Relaxed point defects in Ba3BiO5 (C2/m)

Each is one defect in a periodic cell, named by the atoms that it adds and removes. Nearby atoms may have rearranged, and its site needn't be the most stable one. Unless it was free, the lattice is the bulk crystal's, which may come from another functional.

One Ba vacancy (Ba23Bi8O40), relaxed in r2SCAN+rVV10:
71
Lattice="-4.337 0 -9.3049 8.627 -8.7103 0.006 -8.627 -8.7103 -0.006" pbc="T T T"
O -0.045 -10.854 -9.288
O -4.316 -10.817 -9.276
Bi -8.724 -8.71 -9.27
Bi -4.336 -8.71 -9.255
O -4.316 -6.604 -9.276
O -0.045 -6.567 -9.288
O 2.079 -8.71 -9.026
O -2.112 -13.08 -8.909
O -6.411 -8.71 -8.871
O -2.112 -4.34 -8.909
O 4.49 -8.71 -7.364
Ba -6.481 -11.065 -7.277
Ba -2.16 -10.816 -7.347
O -0.302 -8.71 -7.262
Ba -2.16 -6.605 -7.347
Ba -6.481 -6.356 -7.277
O 0.347 -12.988 -7.24
Ba 2.181 -10.863 -7.17
O -3.91 -8.71 -7.187
Ba 2.181 -6.557 -7.17
O 0.347 -4.432 -7.24
Ba -2.316 -15.374 -7.117
O -4.765 -13.15 -7.054
O -4.765 -4.27 -7.054
Ba -2.316 -2.046 -7.117
O -9.247 -8.71 -6.926
O -2.212 -14.549 -4.663
Ba -0.192 -12.839 -4.689
O -2.306 -10.967 -4.666
O 1.453 -10.778 -4.677
O -6.361 -10.551 -4.685
Ba -8.229 -8.71 -4.653
Ba -4.334 -8.71 -4.653
Ba -0.074 -8.71 -4.671
O -6.361 -6.87 -4.685
O 1.453 -6.643 -4.677
O -2.306 -6.453 -4.666
Ba -0.192 -4.582 -4.689
O -2.212 -2.872 -4.663
Ba -4.142 -12.853 -4.64
Ba -4.142 -4.568 -4.64
Ba -2.283 -15.322 -2.183
O 0.423 -13.032 -2.243
Ba 2.114 -10.871 -2.19
O -9.124 -8.71 -2.226
O -3.842 -8.71 -2.174
Ba 2.114 -6.549 -2.19
O 0.423 -4.389 -2.243
Ba -2.283 -2.099 -2.183
O -4.687 -13.179 -2.112
Ba -6.479 -11.047 -2.05
O -0.259 -8.71 -2.066
O 4.513 -8.71 -2.083
Ba -6.479 -6.373 -2.05
O -4.687 -4.242 -2.112
Ba -2.167 -10.759 -1.979
Ba -2.167 -6.661 -1.979
O -6.601 -8.71 -0.593
O -2.251 -13.104 -0.445
O -2.251 -4.317 -0.445
O 2.167 -8.71 -0.288
O -0.046 -15.316 -0.152
O -0.046 -2.105 -0.152
Bi -8.676 -8.71 -0.145
Bi -0.014 -13.1 -0.042
Bi 4.301 -13.031 -0.009
O -4.295 -10.99 -0.048
Bi 4.311 -8.71 -0.036
O -4.295 -6.43 -0.048
Bi 4.301 -4.389 -0.009
Bi -0.014 -4.321 -0.042
